Relaxed point defects in Hf2SnO5 (P21/c)

Each is one defect in a periodic cell, named by the atoms that it adds and removes. Nearby atoms may have rearranged, and its site needn't be the most stable one. Unless it was free, the lattice is the bulk crystal's, which may come from another functional.

N in place of one O atom (Hf32NO79Sn16, charge +1), loosely relaxed in r2SCAN+rVV10:
128
Lattice="-1.1365 0 10.5198 -0.5683 -10.3813 5.2599 15.0998 0 -0.0168" pbc="T T T"
O 2.098 -0.886 0.685
O 12.133 -0.876 0.951
Hf 0.974 -2.39 1.466
Hf 11.015 -2.397 1.743
O 12.721 -3.481 1.928
O 4.603 -1.343 2.233
O 5.024 -3.952 2.4
O 14.576 -1.264 2.513
O -0.027 -3.937 2.728
O 9.539 -1.257 2.823
O 9.93 -3.88 3.002
O 1.836 -1.72 3.314
Hf 3.544 -2.812 3.474
O 11.841 -6.915 3.591
O 11.858 -1.72 3.584
Sn 5.734 -0.08 3.71
Sn 5.826 -5.341 3.789
Hf 13.574 -2.811 3.774
Sn 8.426 -7.924 4.095
Hf 0.692 -5.407 4.094
Sn 8.438 -2.707 4.067
Hf 0.694 -0.217 4.093
O 2.417 -4.33 4.273
Hf 10.715 -5.39 4.381
Hf 10.745 -0.202 4.378
O 12.422 -4.305 4.557
O 4.4 -1.275 4.843
O 4.34 -6.516 4.912
O 4.751 -9.052 4.986
O 4.734 -3.849 5.041
O 14.281 -6.527 5.139
O 14.29 -1.336 5.143
O -0.319 -9.046 5.352
O -0.316 -3.855 5.355
O 9.25 -1.331 5.449
O 9.232 -6.518 5.471
O 9.662 -9.079 5.621
O 9.6 -3.884 5.611
O 1.537 -6.066 5.937
O 1.553 -0.9 5.932
Hf 3.251 -10.185 6.103
Hf 3.247 -4.979 6.124
O 11.557 -6.056 6.216
O 11.566 -0.873 6.218
Hf 13.289 -10.176 6.4
Hf 13.285 -4.98 6.401
Sn 5.559 -2.461 6.424
Sn 5.459 -7.712 6.473
Sn 8.161 -10.231 6.724
Hf 0.402 -7.57 6.721
Sn 8.142 -5.076 6.741
Hf 0.401 -2.387 6.726
O 2.109 -8.655 6.895
O 2.118 -3.472 6.913
Hf 10.452 -7.589 7.009
Hf 10.437 -2.402 7.006
O 12.154 -8.672 7.184
O 12.146 -3.477 7.181
O 4.014 -6.435 7.513
O 4.024 -1.298 7.483
N 4.424 -9.113 7.639
O 4.458 -3.905 7.671
O 13.989 -6.448 7.769
O 13.998 -1.26 7.772
O -0.594 -9.127 7.985
O -0.602 -3.931 7.985
O 8.96 -6.474 8.105
O 8.949 -1.271 8.08
O 9.385 -3.921 8.24
O 9.385 -9.091 8.254
O 1.242 -6.894 8.558
O 1.251 -1.713 8.569
Hf 2.965 -2.794 8.748
Hf 2.955 -7.988 8.758
O 11.287 -6.917 8.846
O 11.269 -1.732 8.846
Hf 13.014 -7.996 9.031
Sn 5.249 -5.335 9.038
Hf 12.998 -2.807 9.033
Sn 5.26 -0.147 9.035
Sn 7.88 -7.94 9.34
Hf 0.12 -5.4 9.355
Sn 7.864 -2.751 9.35
Hf 0.116 -0.213 9.357
O 1.845 -9.515 9.547
O 1.837 -4.315 9.545
Hf 10.163 -5.395 9.64
Hf 10.151 -0.201 9.635
O 11.871 -9.495 9.819
O 11.871 -4.316 9.814
O 3.744 -1.306 10.117
O 3.745 -6.506 10.156
O 4.169 -9.054 10.326
O 4.168 -3.868 10.295
O 13.718 -6.531 10.404
O 13.711 -1.34 10.4
O -0.874 -9.049 10.617
O -0.882 -3.855 10.618
O 8.66 -6.528 10.714
O 8.655 -1.322 10.72
O 9.079 -9.075 10.878
O 9.109 -3.887 10.884
O 0.972 -6.079 11.2
Hf 2.68 -10.179 11.388
Hf 2.686 -5.003 11.376
O 10.994 -6.068 11.479
Hf 12.721 -10.169 11.665
Sn 4.965 -7.648 11.671
Hf 12.719 -4.984 11.663
Sn 4.983 -2.463 11.658
Sn 7.584 -10.253 11.965
Hf -0.163 -7.577 11.985
Sn 7.581 -5.043 11.972
O 1.557 -8.667 12.174
O 1.558 -3.478 12.173
Hf 9.869 -7.587 12.273
O 11.576 -8.67 12.447
O 3.465 -6.495 12.78
O 3.886 -9.125 12.922
O 13.433 -6.455 13.031
O -1.168 -9.124 13.244
O 8.384 -6.45 13.353
O 8.79 -9.098 13.502
O 0.691 -6.907 13.831
Hf 2.405 -7.99 14.007
Hf 12.43 -7.999 14.293
O 1.267 -9.508 14.795
O 11.293 -9.504 15.072

N in place of one O atom (Hf32NO79Sn16, atomic moments summing to 0.7 μB), loosely relaxed in r2SCAN+rVV10:
128
Lattice="-1.1365 0 10.5198 -0.5683 -10.3813 5.2599 15.0998 0 -0.0168" pbc="T T T"
O 2.1 -0.859 0.695
O 12.132 -0.869 0.957
Hf 0.967 -2.378 1.468
Hf 11.002 -2.392 1.747
O 12.72 -3.466 1.922
O 4.59 -1.296 2.247
O 5.008 -3.928 2.406
O 14.562 -1.251 2.513
O -0.035 -3.927 2.727
O 9.522 -1.266 2.831
O 9.959 -3.9 2.988
O 1.808 -1.717 3.321
Hf 3.528 -2.797 3.488
O 11.844 -6.911 3.589
O 11.848 -1.719 3.587
Sn 5.807 -5.35 3.779
Hf 13.56 -2.804 3.773
Sn 5.816 -0.148 3.777
Sn 8.438 -7.935 4.084
Hf 0.676 -5.398 4.092
Sn 8.435 -2.743 4.086
Hf 0.667 -0.217 4.101
O 2.398 -4.326 4.27
Hf 10.715 -5.387 4.378
Hf 10.72 -0.196 4.378
O 12.431 -4.308 4.55
O 4.272 -6.509 4.884
O 4.29 -1.308 4.868
O 4.751 -9.058 5.024
O 4.726 -3.868 5.035
O 14.259 -6.509 5.132
O 14.272 -1.337 5.145
O -0.326 -9.033 5.349
O -0.321 -3.849 5.356
O 9.229 -6.512 5.46
O 9.232 -1.322 5.458
O 9.68 -9.069 5.619
O 9.676 -3.875 5.618
O 1.507 -6.054 5.958
O 1.517 -0.871 5.954
Hf 3.295 -10.224 6.097
Hf 3.241 -4.99 6.117
O 11.557 -6.055 6.22
O 11.563 -0.867 6.218
Hf 13.277 -10.165 6.396
Sn 5.534 -7.634 6.416
Hf 13.27 -4.968 6.404
Sn 5.523 -2.448 6.408
Sn 8.153 -10.227 6.72
Hf 0.343 -7.535 6.725
Sn 8.151 -5.036 6.721
Hf 0.396 -2.385 6.73
N 2.106 -8.672 6.889
O 2.113 -3.466 6.901
Hf 10.434 -7.584 7.007
Hf 10.434 -2.391 7.007
O 12.156 -8.655 7.181
O 12.153 -3.459 7.182
O 3.971 -6.488 7.507
O 3.992 -1.291 7.496
O 4.468 -9.106 7.657
O 4.439 -3.932 7.662
O 13.957 -6.42 7.796
O 13.996 -1.25 7.775
O -0.597 -9.117 7.983
O -0.603 -3.923 7.99
O 8.953 -6.456 8.092
O 8.952 -1.266 8.09
O 9.398 -9.09 8.25
O 9.402 -3.9 8.25
O 1.22 -6.905 8.598
O 1.234 -1.737 8.588
Hf 2.962 -2.804 8.747
Hf 2.944 -7.989 8.775
O 11.28 -1.717 8.849
O 11.274 -6.914 8.854
Hf 12.992 -7.988 9.036
Sn 5.237 -5.355 9.037
Hf 12.995 -2.795 9.035
Sn 5.256 -0.153 9.015
Sn 7.868 -7.936 9.345
Sn 7.871 -2.746 9.345
Hf 0.105 -5.389 9.367
Hf 0.122 -0.205 9.352
O 1.814 -9.513 9.539
O 1.832 -4.322 9.542
Hf 10.152 -5.386 9.639
Hf 10.149 -0.196 9.637
O 11.87 -9.504 9.809
O 11.871 -4.312 9.81
O 3.767 -1.348 10.114
O 3.731 -6.491 10.162
O 4.166 -9.068 10.292
O 4.169 -3.882 10.296
O 13.707 -6.525 10.412
O 13.716 -1.33 10.405
O -0.887 -9.04 10.614
O -0.89 -3.843 10.621
O 8.664 -6.513 10.719
O 8.663 -1.323 10.718
O 9.109 -9.067 10.877
O 9.108 -3.879 10.881
O 0.944 -6.048 11.226
Hf 2.673 -10.184 11.379
Hf 2.675 -4.993 11.384
O 10.995 -6.057 11.48
Hf 12.711 -10.166 11.663
Sn 4.959 -7.633 11.667
Hf 12.71 -4.975 11.664
Sn 4.979 -2.465 11.664
Sn 7.585 -10.227 11.977
Hf -0.171 -7.573 11.988
Sn 7.584 -5.038 11.977
O 1.551 -8.644 12.15
O 1.549 -3.452 12.164
Hf 9.866 -7.583 12.267
O 11.585 -8.656 12.438
O 3.428 -6.48 12.775
O 3.871 -9.115 12.912
O 13.424 -6.443 13.033
O -1.168 -9.119 13.245
O 8.385 -6.454 13.349
O 8.828 -9.093 13.506
O 0.66 -6.929 13.856
Hf 2.392 -7.991 14.003
Hf 12.425 -7.992 14.289
O 1.302 -9.558 14.752
O 11.298 -9.501 15.068

N in place of one O atom (Hf64NO159Sn32, charge -1), relaxed in r2SCAN+rVV10:
256
Lattice="1.1365 10.3813 -10.5198 1.1365 -10.3813 -10.5198 -15.0998 0 0.0168" pbc="T T T"
O -0.701 -0.868 -20.062
Hf -8.982 0.219 -20.146
Hf 1.021 0.212 -19.88
Sn -4.109 0.151 -19.566
O -0.112 1.722 -19.106
O -8.281 -1.356 -18.796
N -7.799 1.263 -18.627
O 1.729 -1.259 -18.511
O -12.874 1.256 -18.294
O -3.312 -1.271 -18.193
O -2.861 1.286 -18.034
O -11.03 -1.729 -17.697
Hf -9.3 -2.79 -17.532
Hf -9.274 2.366 -17.544
O -0.982 -1.725 -17.433
O -0.986 3.463 -17.431
Hf 0.737 -2.805 -17.252
Sn -7.009 -0.11 -17.284
Hf 0.735 2.385 -17.251
Sn -4.404 -2.743 -16.936
Hf -12.145 -0.207 -16.927
Sn -4.394 2.443 -16.935
O -10.439 0.871 -16.735
Hf -2.11 -0.199 -16.645
O -0.389 -4.319 -16.477
O -0.394 0.873 -16.474
O -8.572 -1.31 -16.143
O -8.534 3.88 -16.13
O -8.097 -3.868 -15.987
O 1.442 -1.337 -15.881
O -8.113 1.326 -15.93
O 1.447 3.853 -15.88
O -13.147 -3.851 -15.667
O -13.152 1.339 -15.663
O -3.599 -1.327 -15.562
O -3.598 3.866 -15.562
O -3.143 -3.882 -15.403
O -3.146 1.309 -15.402
O -11.32 -0.869 -15.069
O -11.308 4.316 -15.073
Hf -9.589 -4.988 -14.9
Hf -9.591 0.2 -14.898
Hf -9.587 5.385 -14.905
O -1.267 -6.059 -14.802
O -1.268 -0.87 -14.802
O -1.266 4.322 -14.802
Hf 0.451 -4.979 -14.622
Sn -7.313 -2.425 -14.63
Hf 0.45 0.211 -14.621
Sn -7.312 2.752 -14.603
Hf 0.453 5.402 -14.622
Sn -4.679 -5.038 -14.307
Hf -12.436 -2.382 -14.297
Sn -4.684 0.152 -14.307
Hf -12.432 2.806 -14.297
Sn -4.678 5.342 -14.305
O -10.718 -3.461 -14.119
O -10.722 1.725 -14.104
Hf -2.395 -2.397 -14.016
Hf -2.393 2.794 -14.015
O -0.675 -3.467 -13.847
O -0.675 1.724 -13.845
O -0.672 6.915 -13.847
O -8.833 -6.48 -13.52
O -8.835 -1.283 -13.509
O -8.844 3.908 -13.504
O -8.389 -3.924 -13.354
O -8.383 6.46 -13.354
O 1.158 -6.448 -13.253
O 1.159 -1.257 -13.251
O -8.393 1.27 -13.329
O 1.161 3.933 -13.251
O -13.435 -3.933 -13.038
O -13.433 1.257 -13.035
O -13.429 6.448 -13.036
O -3.88 -6.459 -12.935
O -3.88 -1.27 -12.932
O -3.882 3.921 -12.932
O -3.432 -3.904 -12.775
O -3.427 1.288 -12.77
O -3.428 6.476 -12.774
O -11.598 -6.914 -12.446
O -11.596 -1.722 -12.442
O -11.599 3.469 -12.44
Hf -9.868 -7.985 -12.274
Hf -9.873 -2.798 -12.275
Hf -9.879 2.395 -12.265
Hf -9.871 7.591 -12.268
O -1.552 -6.918 -12.173
O -1.551 -1.726 -12.172
O -1.55 3.466 -12.172
O -1.55 8.655 -12.172
Hf 0.169 -7.998 -11.99
Sn -7.608 -5.363 -11.966
Hf 0.165 -2.808 -11.992
Sn -7.593 -0.154 -11.975
Hf 0.166 2.385 -11.991
Sn -7.593 5.034 -11.98
Hf 0.171 7.579 -11.99
Sn -4.97 -7.937 -11.675
Hf -12.717 -5.403 -11.669
Sn -4.964 -2.748 -11.675
Hf -12.72 -0.213 -11.667
Sn -4.96 2.441 -11.674
Hf -12.718 4.982 -11.665
Sn -4.962 7.634 -11.677
O -11.007 -4.315 -11.493
O -11.005 0.869 -11.481
O -11.002 6.062 -11.483
Hf -2.679 -5.39 -11.387
Hf -2.678 -0.199 -11.386
Hf -2.675 4.994 -11.385
O -0.963 -9.508 -11.216
O -0.961 -4.318 -11.218
O -0.958 0.871 -11.216
O -0.957 6.065 -11.216
O -9.154 -6.498 -10.887
O -9.128 -1.31 -10.882
O -9.12 3.877 -10.878
O -9.096 9.071 -10.892
O -8.646 -9.056 -10.793
O -8.672 -3.863 -10.724
O -8.674 1.324 -10.714
O -8.672 6.509 -10.723
O 0.871 -6.524 -10.625
O 0.875 -1.337 -10.622
O 0.877 3.854 -10.621
O 0.877 9.045 -10.62
O -13.726 -9.041 -10.408
O -13.719 -3.85 -10.408
O -13.717 1.339 -10.406
O -13.715 6.531 -10.406
O -4.169 -6.515 -10.304
O -4.167 -1.324 -10.302
O -4.163 3.866 -10.303
O -4.166 9.055 -10.304
O -3.716 -9.07 -10.147
O -3.713 -3.879 -10.146
O -3.713 1.31 -10.143
O -3.716 6.501 -10.145
O -11.889 -6.053 -9.818
O -11.885 -0.871 -9.81
O -11.88 4.314 -9.812
O -11.873 9.512 -9.803
Hf -10.159 -4.995 -9.641
Hf -10.163 0.198 -9.638
Hf -10.16 5.389 -9.637
O -1.839 -6.059 -9.544
O -1.836 -0.869 -9.542
O -1.833 4.323 -9.542
Hf -0.117 -4.982 -9.362
Sn -7.873 -2.436 -9.355
Hf -0.118 0.21 -9.361
Hf -0.115 5.405 -9.361
Sn -7.881 -7.703 -9.286
Sn -7.875 2.747 -9.348
Sn -7.882 7.936 -9.349
Hf -12.998 -7.572 -9.032
Sn -5.256 -5.041 -9.047
Hf -13.004 -2.388 -9.036
Sn -5.244 0.152 -9.044
Hf -13.005 2.806 -9.036
Sn -5.245 5.345 -9.043
Hf -12.993 8.006 -9.038
O -11.321 -8.669 -8.862
O -11.287 -3.463 -8.853
O -11.289 1.725 -8.854
O -11.294 6.902 -8.851
Hf -2.963 -7.587 -8.757
Hf -2.961 -2.399 -8.755
Hf -2.959 2.796 -8.756
Hf -2.961 7.985 -8.756
O -1.242 -3.468 -8.585
O -1.241 1.724 -8.587
O -1.243 6.915 -8.586
O -9.409 -1.277 -8.253
O -9.409 3.894 -8.254
O -9.433 -6.415 -8.234
O -8.945 -3.89 -8.099
O -8.955 1.269 -8.096
O -8.955 6.434 -8.092
O 0.578 -6.447 -7.99
O 0.592 -1.258 -7.991
O 0.593 3.932 -7.992
O -13.998 -3.936 -7.777
O -14 1.256 -7.776
O -14.003 6.445 -7.776
O -4.449 -6.458 -7.673
O -4.447 -1.27 -7.673
O -4.448 3.92 -7.673
O -3.996 -3.903 -7.511
O -3.995 1.285 -7.514
O -3.996 6.475 -7.517
O -12.166 -6.906 -7.198
O -12.165 -1.724 -7.181
O -12.166 3.464 -7.18
Hf -10.443 -2.796 -7.012
Hf -10.444 2.396 -7.013
O -2.117 -1.728 -6.911
O -2.118 3.465 -6.912
Sn -8.172 -5.347 -6.74
Hf -0.398 -2.81 -6.73
Sn -8.156 -0.155 -6.728
Hf -0.401 2.385 -6.73
Sn -8.156 5.03 -6.719
Hf -13.278 -5.413 -6.413
Sn -5.529 -2.749 -6.415
Hf -13.289 -0.213 -6.406
Sn -5.527 2.441 -6.416
Hf -13.283 4.982 -6.405
O -11.568 -4.321 -6.224
O -11.571 0.867 -6.228
O -11.567 6.054 -6.223
Hf -3.245 -5.39 -6.126
Hf -3.241 -0.2 -6.125
Hf -3.245 4.994 -6.126
O -1.526 -4.32 -5.956
O -1.524 0.872 -5.956
O -9.686 -1.309 -5.628
O -9.693 3.879 -5.624
O -9.241 -3.862 -5.465
O -9.236 1.325 -5.478
O 0.309 -1.338 -5.36
O 0.31 3.853 -5.362
O -14.284 -3.85 -5.145
O -14.283 1.337 -5.146
O -4.731 -1.325 -5.043
O -4.734 3.865 -5.045
O -4.283 -3.881 -4.884
O -4.281 1.311 -4.886
O -12.447 -0.873 -4.553
O -12.448 4.322 -4.548
Hf -10.726 0.199 -4.387
O -2.401 -0.869 -4.281
Sn -8.443 -2.443 -4.093
Hf -0.682 0.211 -4.097
Sn -8.439 2.749 -4.101
Hf -13.567 -2.386 -3.774
Sn -5.812 0.155 -3.785
Hf -13.57 2.806 -3.774
O -11.851 -3.467 -3.593
O -11.856 1.724 -3.601
Hf -3.527 -2.397 -3.495
Hf -3.528 2.794 -3.495
O -1.81 1.723 -3.326
O -9.976 -1.289 -3.002
O -9.518 1.27 -2.867
O 0.03 -1.258 -2.73
O -14.567 1.257 -2.515
O -5.018 -1.271 -2.414
O -4.566 1.283 -2.258
O -12.727 -1.722 -1.92
Sn -8.721 -0.146 -1.479
Hf -13.839 -0.205 -1.13
O -12.138 0.886 -0.961
Hf -3.814 -0.198 -0.867
